Crystal record: TiSnPt10P2 (I4/mmm)

TiSnPt10P2 was modelled from TiPt5P (P4/mmm; itself a constructed crystal) by replacing 50% of the Ti by Al in an ordered pattern, then replacing Al by Sn.

Method
Structure relaxed by r2SCAN in the program VASP. Also run on that structure: the hybrid HSE06 (VASP). Relaxed separately: PBEsol (VASP).

Computing times, on virtual CPUs of a shared Intel Xeon server
Method | k-points | One run
r2SCAN (VASP) | 6×6×6 | not given
r2SCAN (GPAW) | 6×6×6 | 8.1 min on 8 CPUs
PBEsol (VASP) | 6×6×6 | not given
LAK (VASP) | 6×6×6 | not given
HSE06 (VASP) | 6×6×6 | not given
N12-SX (VASP) | 6×6×6 | not given
One run is the wall time to compute the 14-atom cell from scratch, at fixed geometry with those k-points, plus any analysis of its bands, orbitals and charges, which differs between methods. HSE06 (VASP) takes its exact exchange from every second k-point along each axis. N12-SX (VASP) takes its exact exchange from every second k-point along each axis.

The formation energy's elemental references include orthorhombic P. HSE06 tends to make a metal's bands too wide and its moments too large, so a GGA is often nearer to measurement. The density of states is a broadened average over interpolated bands, and can be 20% or more from the value at the Fermi level itself.

Structure
The crystal is tetragonal (I4/mmm). Its primitive cell in POSCAR format:
TiSnPt10P2
1.0
3.9599 -3.9599 0
3.9599 3.9599 0
-3.9599 0 6.9529
P Sn Ti Pt
2 1 1 10
Direct
0.25 0.75 0.5
0.75 0.25 0.5
0 0 0
0.5 0.5 0
0 0.5 0
0.5 0 0
0.4011 0.8921 0.2931
0.8921 0.4011 0.2931
0.5989 0.1079 0.7069
0.1079 0.5989 0.7069
0.8921 0.8921 0.2931
0.4011 0.4011 0.2931
0.1079 0.1079 0.7069
0.5989 0.5989 0.7069

Stability
At 0 K, the machine-learned potential PET-MAD-S 1.6 finds no imaginary vibration in a supercell of 56 atoms.

Properties
Formation energy (eV/atom): r2SCAN gives −0.555, PBEsol gives −0.547
Volume per atom (Å³): r2SCAN gives 15.58, PBEsol gives 15.31
Density of states within 0.4 eV of E_F (states/eV per atom): r2SCAN gives 0.48, HSE06 gives 0.35, PBEsol gives 0.53

It has no band gap in r2SCAN. It has none in HSE06 or N12-SX either.